Relaxed surfaces of MoGeSi (Pnma)

Miller indices refer to the conventional cell with roughly a = 6.2 Å, b = 3.4 Å, c = 8.4 Å. A slab's termination, or an adsorbate's site, needn't be the most stable one. Unless it was free, the lattice is the bulk crystal's, which may come from another functional.

A (102) slab with C added as an adsorbate (1 C, 24 Ge, 24 Mo and 24 Si atoms), relaxed in r2SCAN with the first 36 atoms held:
73
Lattice="6.8285 0 0 0 14.9778 0 0 0 24.6698" pbc="T T F"
Si 0.854 11.299 6.507
Si 4.268 11.299 6.507
Ge 2.561 14.957 6.563
Ge 5.975 14.957 6.563
Ge 2.561 3.821 6.799
Ge 5.975 3.821 6.799
Si 2.561 6.92 6.796
Si 5.975 6.92 6.796
Mo 0.854 1.931 7.271
Mo 4.268 1.931 7.271
Mo 2.561 9.472 7.338
Mo 5.975 9.472 7.338
Mo 2.561 12.589 7.9
Mo 5.975 12.589 7.9
Mo 0.854 5.319 7.952
Mo 4.268 5.319 7.952
Si 0.854 7.825 8.286
Si 4.268 7.825 8.286
Ge 0.854 14.486 8.635
Ge 4.268 14.486 8.635
Ge 0.854 10.783 8.887
Ge 4.268 10.783 8.887
Si 2.561 1.523 9.1
Si 5.975 1.523 9.1
Si 0.854 3.227 9.485
Si 4.268 3.227 9.485
Ge 2.561 5.213 9.964
Ge 5.975 5.213 9.964
Ge 2.561 8.874 10.028
Ge 5.975 8.874 10.028
Si 2.561 11.958 10.374
Si 5.975 11.958 10.374
Mo 2.561 14.491 10.686
Mo 5.975 14.491 10.686
Mo 0.854 7.059 10.821
Mo 4.268 7.059 10.821
Mo 2.563 2.82 11.345
Mo 5.973 2.82 11.345
Mo 0.854 10.361 11.47
Mo 4.268 10.372 11.49
Si 0.854 12.899 11.795
Si 4.268 12.906 11.804
Ge 0.854 0.995 12.132
Ge 4.268 0.994 12.151
Ge 0.854 4.661 12.213
Ge 4.268 4.664 12.208
Si 2.56 6.651 12.683
Si 5.976 6.651 12.683
Si 0.854 8.357 13.061
Si 4.268 8.357 13.073
Ge 2.572 14.064 13.311
Ge 5.963 14.064 13.311
Ge 2.563 10.385 13.539
Ge 5.973 10.385 13.539
Si 2.556 2.06 13.89
Si 5.98 2.06 13.89
Mo 2.564 4.568 14.222
Mo 5.972 4.568 14.222
Mo 0.854 12.279 14.256
Mo 4.268 12.266 14.319
Mo 0.854 0.404 14.802
Mo 4.268 0.391 14.848
Mo 2.552 7.942 14.893
Mo 5.984 7.942 14.893
Si 4.268 2.93 15.383
Si 0.854 2.952 15.392
Ge 0.854 6.059 15.392
Ge 4.268 6.061 15.365
Ge 0.854 9.862 15.587
Ge 4.268 9.911 15.617
Si 2.593 13.58 15.817
Si 5.943 13.58 15.818
C 0.854 13.574 16.161

A (102) slab with C added as an adsorbate (1 C, 24 Ge, 24 Mo and 24 Si atoms), relaxed in r2SCAN with the first 36 atoms held:
73
Lattice="6.8285 0 0 0 14.9778 0 0 0 24.6698" pbc="T T F"
Si 0.854 11.299 6.507
Si 4.268 11.299 6.507
Ge 2.561 14.957 6.563
Ge 5.975 14.957 6.563
Ge 2.561 3.821 6.799
Ge 5.975 3.821 6.799
Si 2.561 6.92 6.796
Si 5.975 6.92 6.796
Mo 0.854 1.931 7.271
Mo 4.268 1.931 7.271
Mo 2.561 9.472 7.338
Mo 5.975 9.472 7.338
Mo 2.561 12.589 7.9
Mo 5.975 12.589 7.9
Mo 0.854 5.319 7.952
Mo 4.268 5.319 7.952
Si 0.854 7.825 8.286
Si 4.268 7.825 8.286
Ge 0.854 14.486 8.635
Ge 4.268 14.486 8.635
Ge 0.854 10.783 8.887
Ge 4.268 10.783 8.887
Si 2.561 1.523 9.1
Si 5.975 1.523 9.1
Si 0.854 3.227 9.485
Si 4.268 3.227 9.485
Ge 2.561 5.213 9.964
Ge 5.975 5.213 9.964
Ge 2.561 8.874 10.028
Ge 5.975 8.874 10.028
Si 2.561 11.958 10.374
Si 5.975 11.958 10.374
Mo 2.561 14.491 10.686
Mo 5.975 14.491 10.686
Mo 0.854 7.059 10.821
Mo 4.268 7.059 10.821
Mo 2.561 2.826 11.344
Mo 5.975 2.815 11.353
Mo 0.852 10.364 11.479
Mo 4.27 10.364 11.479
Si 0.855 12.901 11.793
Si 4.267 12.901 11.793
Ge 0.861 1.002 12.125
Ge 4.26 1.002 12.125
Ge 0.85 4.67 12.197
Ge 4.271 4.67 12.197
Si 2.561 6.652 12.685
Si 5.975 6.655 12.682
Si 0.855 8.351 13.07
Si 4.267 8.351 13.07
Ge 2.561 14.009 13.312
Ge 5.975 14.067 13.308
Ge 2.561 10.362 13.516
Ge 5.975 10.35 13.512
Si 2.561 2.089 13.835
Si 5.975 2.052 13.906
Mo 2.561 4.569 14.208
Mo 5.975 4.563 14.217
Mo 0.827 12.243 14.261
Mo 4.294 12.243 14.261
Mo 0.976 0.409 14.918
Mo 4.146 0.409 14.918
Mo 2.561 7.953 14.916
Mo 5.975 7.962 14.895
Si 0.858 2.987 15.362
Si 4.263 2.987 15.362
Ge 0.846 6.069 15.376
Ge 4.275 6.069 15.376
Ge 0.851 9.886 15.577
Ge 4.27 9.886 15.577
Si 5.975 13.51 15.679
Si 2.561 13.202 15.807
C 2.561 0.053 16.129

A (102) slab with O added as an adsorbate (24 Ge, 24 Mo, 1 O and 24 Si atoms), relaxed in r2SCAN with the first 36 atoms held:
73
Lattice="6.8285 0 0 0 14.9778 0 0 0 24.6698" pbc="T T F"
Si 0.854 11.299 6.507
Si 4.268 11.299 6.507
Ge 2.561 14.957 6.563
Ge 5.975 14.957 6.563
Ge 2.561 3.821 6.799
Ge 5.975 3.821 6.799
Si 2.561 6.92 6.796
Si 5.975 6.92 6.796
Mo 0.854 1.931 7.271
Mo 4.268 1.931 7.271
Mo 2.561 9.472 7.338
Mo 5.975 9.472 7.338
Mo 2.561 12.589 7.9
Mo 5.975 12.589 7.9
Mo 0.854 5.319 7.952
Mo 4.268 5.319 7.952
Si 0.854 7.825 8.286
Si 4.268 7.825 8.286
Ge 0.854 14.486 8.635
Ge 4.268 14.486 8.635
Ge 0.854 10.783 8.887
Ge 4.268 10.783 8.887
Si 2.561 1.523 9.1
Si 5.975 1.523 9.1
Si 0.854 3.227 9.485
Si 4.268 3.227 9.485
Ge 2.561 5.213 9.964
Ge 5.975 5.213 9.964
Ge 2.561 8.874 10.028
Ge 5.975 8.874 10.028
Si 2.561 11.958 10.374
Si 5.975 11.958 10.374
Mo 2.561 14.491 10.686
Mo 5.975 14.491 10.686
Mo 0.854 7.059 10.821
Mo 4.268 7.059 10.821
Mo 2.561 2.822 11.347
Mo 5.975 2.82 11.348
Mo 0.854 10.364 11.48
Mo 4.267 10.364 11.48
Si 0.853 12.905 11.796
Si 4.268 12.905 11.796
Ge 0.849 1.001 12.149
Ge 4.272 1.001 12.149
Ge 0.852 4.666 12.2
Ge 4.27 4.666 12.2
Si 2.561 6.65 12.677
Si 5.975 6.648 12.681
Si 0.854 8.348 13.066
Si 4.268 8.348 13.066
Ge 2.561 14.044 13.312
Ge 5.975 14.098 13.299
Ge 2.561 10.373 13.516
Ge 5.975 10.353 13.515
Si 2.561 2.078 13.851
Si 5.975 2.058 13.89
Mo 2.561 4.579 14.203
Mo 5.975 4.562 14.219
Mo 0.823 12.251 14.272
Mo 4.298 12.251 14.272
Mo 0.884 0.436 14.85
Mo 4.237 0.436 14.85
Mo 2.561 7.945 14.906
Mo 5.975 7.947 14.896
Si 0.864 2.973 15.359
Si 4.258 2.973 15.359
Ge 0.852 6.052 15.376
Ge 4.269 6.052 15.376
Ge 0.852 9.874 15.569
Ge 4.27 9.874 15.569
Si 2.561 13.197 15.746
Si 5.975 13.552 15.679
O 2.56 14.777 16.228

A (102) slab with O added as an adsorbate (24 Ge, 24 Mo, 1 O and 24 Si atoms), relaxed in r2SCAN with the first 36 atoms held:
73
Lattice="6.8285 0 0 0 14.9778 0 0 0 24.6698" pbc="T T F"
Si 0.854 11.299 6.507
Si 4.268 11.299 6.507
Ge 2.561 14.957 6.563
Ge 5.975 14.957 6.563
Ge 2.561 3.821 6.799
Ge 5.975 3.821 6.799
Si 2.561 6.92 6.796
Si 5.975 6.92 6.796
Mo 0.854 1.931 7.271
Mo 4.268 1.931 7.271
Mo 2.561 9.472 7.338
Mo 5.975 9.472 7.338
Mo 2.561 12.589 7.9
Mo 5.975 12.589 7.9
Mo 0.854 5.319 7.952
Mo 4.268 5.319 7.952
Si 0.854 7.825 8.286
Si 4.268 7.825 8.286
Ge 0.854 14.486 8.635
Ge 4.268 14.486 8.635
Ge 0.854 10.783 8.887
Ge 4.268 10.783 8.887
Si 2.561 1.523 9.1
Si 5.975 1.523 9.1
Si 0.854 3.227 9.485
Si 4.268 3.227 9.485
Ge 2.561 5.213 9.964
Ge 5.975 5.213 9.964
Ge 2.561 8.874 10.028
Ge 5.975 8.874 10.028
Si 2.561 11.958 10.374
Si 5.975 11.958 10.374
Mo 2.561 14.491 10.686
Mo 5.975 14.491 10.686
Mo 0.854 7.059 10.821
Mo 4.268 7.059 10.821
Mo 2.558 2.819 11.355
Mo 5.977 2.819 11.355
Mo 0.854 10.367 11.484
Mo 4.268 10.366 11.481
Si 0.854 12.9 11.795
Si 4.268 12.897 11.795
Ge 0.853 0.993 12.137
Ge 4.268 0.996 12.134
Ge 0.853 4.672 12.206
Ge 4.268 4.669 12.197
Si 2.559 6.661 12.687
Si 5.976 6.661 12.687
Si 0.853 8.357 13.076
Si 4.268 8.359 13.067
Ge 2.563 14.067 13.287
Ge 5.972 14.067 13.287
Ge 2.56 10.369 13.535
Ge 5.976 10.369 13.535
Si 2.571 2.051 13.853
Si 5.964 2.051 13.854
Mo 2.569 4.561 14.222
Mo 5.966 4.561 14.222
Mo 0.853 12.273 14.264
Mo 4.268 12.268 14.266
Mo 4.268 0.414 14.827
Mo 0.853 0.423 14.916
Mo 2.574 7.947 14.897
Mo 5.961 7.947 14.897
Si 4.268 2.951 15.38
Si 0.854 3.104 15.358
Ge 0.853 6.045 15.412
Ge 4.268 6.048 15.422
Ge 0.853 9.9 15.608
Ge 4.267 9.897 15.596
Si 2.569 13.549 15.667
Si 5.966 13.549 15.667
O 0.853 1.86 16.401

A (102) slab (24 Ge, 24 Mo and 24 Si atoms), relaxed in r2SCAN with the first 36 atoms held:
72
Lattice="6.8285 0 0 0 14.9778 0 0 0 24.6698" pbc="T T F"
Si 0.854 11.299 6.507
Si 4.268 11.299 6.507
Ge 2.561 14.957 6.563
Ge 5.975 14.957 6.563
Ge 2.561 3.821 6.799
Ge 5.975 3.821 6.799
Si 2.561 6.92 6.796
Si 5.975 6.92 6.796
Mo 0.854 1.931 7.271
Mo 4.268 1.931 7.271
Mo 2.561 9.472 7.338
Mo 5.975 9.472 7.338
Mo 2.561 12.589 7.9
Mo 5.975 12.589 7.9
Mo 0.854 5.319 7.952
Mo 4.268 5.319 7.952
Si 0.854 7.825 8.286
Si 4.268 7.825 8.286
Ge 0.854 14.486 8.635
Ge 4.268 14.486 8.635
Ge 0.854 10.783 8.887
Ge 4.268 10.783 8.887
Si 2.561 1.523 9.1
Si 5.975 1.523 9.1
Si 0.854 3.227 9.485
Si 4.268 3.227 9.485
Ge 2.561 5.213 9.964
Ge 5.975 5.213 9.964
Ge 2.561 8.874 10.028
Ge 5.975 8.874 10.028
Si 2.561 11.958 10.374
Si 5.975 11.958 10.374
Mo 2.561 14.491 10.686
Mo 5.975 14.491 10.686
Mo 0.854 7.059 10.821
Mo 4.268 7.059 10.821
Mo 2.561 2.819 11.348
Mo 5.975 2.819 11.349
Mo 0.854 10.366 11.483
Mo 4.268 10.366 11.483
Si 0.853 12.898 11.796
Si 4.268 12.898 11.796
Ge 0.853 1.004 12.142
Ge 4.268 1.004 12.142
Ge 0.854 4.666 12.207
Ge 4.268 4.666 12.207
Si 2.561 6.652 12.686
Si 5.975 6.652 12.685
Si 0.854 8.355 13.07
Si 4.268 8.355 13.07
Ge 2.561 14.073 13.282
Ge 5.975 14.072 13.282
Ge 2.561 10.371 13.533
Ge 5.975 10.371 13.534
Si 2.561 2.054 13.884
Si 5.975 2.054 13.884
Mo 2.561 4.559 14.219
Mo 5.975 4.559 14.22
Mo 0.853 12.268 14.271
Mo 4.268 12.268 14.271
Mo 0.853 0.405 14.832
Mo 4.268 0.405 14.832
Mo 2.561 7.948 14.9
Mo 5.975 7.949 14.899
Si 0.854 2.957 15.375
Si 4.267 2.957 15.375
Ge 0.853 6.058 15.375
Ge 4.268 6.058 15.374
Ge 0.854 9.899 15.606
Ge 4.268 9.899 15.606
Si 2.561 13.558 15.664
Si 5.975 13.557 15.665
